Relaxed crystal structures

Cu4BeSe4 (P-42m), relaxed in r2SCAN:
{"group": "P-42m", "cell": {"a": 5.419, "c": 5.488}, "sites": [["Cu", "1a", 0, 0, 0], ["Cu", "1d", 0.5, 0.5, 0], ["Cu", "2e", 0.5, 0, 0], ["Be", "1c", 0, 0, 0.5], ["Se", "4n", 0.248, 0.248, 0.2778]]}

KCuSe (R3m), relaxed in r2SCAN:
{"group": "R3m", "cell": {"a": 4.145, "c": 15.553}, "sites": [["K", "3a", 0, 0, 0], ["Cu", "3a", 0, 0, 0.1895], ["Se", "3a", 0, 0, 0.5143]]}

Cu4TiSe4 (P-42m), relaxed in r2SCAN:
{"group": "P-42m", "cell": {"a": 5.64, "c": 5.776}, "sites": [["Ti", "1a", 0, 0, 0], ["Cu", "1d", 0.5, 0.5, 0], ["Cu", "2e", 0.5, 0, 0], ["Cu", "1c", 0, 0, 0.5], ["Se", "4n", 0.2454, 0.2454, 0.2492]]}
